Relaxed surfaces of Ba2BiSbO6 (R-3)

Miller indices refer to the conventional cell with roughly a = 6.1 Å, c = 14.8 Å. A slab's termination, or an adsorbate's site, needn't be the most stable one. Unless it was free, the lattice is the bulk crystal's, which may come from another functional.

A (11-20) slab (12 Ba, 6 Bi, 36 O and 6 Sb atoms), relaxed in r2SCAN with the first 22 atoms held:
60
Lattice="6.0361 0 0 -0.088 8.5669 0 0 0 34.0088" pbc="T T F"
O 4.283 0.208 13.949
O 4.727 4.075 13.98
O 1.473 0.182 14.226
O 2.932 6.586 15.207
Sb 3.018 0 15.484
Ba 6.003 2.134 15.484
Bi 2.974 4.283 15.484
Ba -0.055 6.433 15.484
O 3.016 1.981 15.762
O 4.475 8.385 16.743
O 1.221 4.492 16.989
O 1.665 8.359 17.02
O 4.448 4.466 17.266
O 5.994 2.302 18.247
Bi 0 0 18.524
Ba 3.007 2.15 18.524
Sb -0.044 4.283 18.524
Ba 2.941 6.417 18.524
O -0.046 6.265 18.802
O 1.501 4.101 19.783
O 4.283 0.208 20.029
O 4.727 4.075 20.06
O 1.732 0.02 8.383
O 5.293 4.271 8.395
Bi 3.453 4.276 9.254
Ba 0.349 2.166 9.408
Ba 0.303 6.418 9.356
O 3.197 6.564 9.588
Sb 3.057 8.556 9.639
O 3.248 1.985 9.709
O 4.935 8.551 10.17
O 1.268 4.406 10.99
O 4.37 4.318 11.22
O 2.016 8.497 11.296
O 0.01 2.256 12.272
Sb -0.024 4.259 12.442
Bi 0.059 0.013 12.485
Ba 3.029 2.239 12.481
Ba 2.971 6.269 12.461
O 5.932 6.248 12.656
O 1.464 4.148 13.786
O 1.51 0.136 20.223
O 2.991 6.603 21.353
Ba 5.981 2.045 21.528
Bi 2.915 4.271 21.524
Ba 5.951 6.582 21.548
Sb 2.998 0.024 21.567
O 2.964 2.027 21.737
O 0.87 4.354 22.713
O 4.552 8.532 22.789
O 1.618 8.444 23.019
O 3.987 4.3 23.839
O 5.763 2.299 24.3
Sb 5.865 4.295 24.37
O 5.726 6.286 24.421
Ba 2.625 2.118 24.601
Ba 2.583 6.433 24.653
Bi 5.557 0.007 24.755
O 3.717 0.012 25.614
O 1.242 4.264 25.626
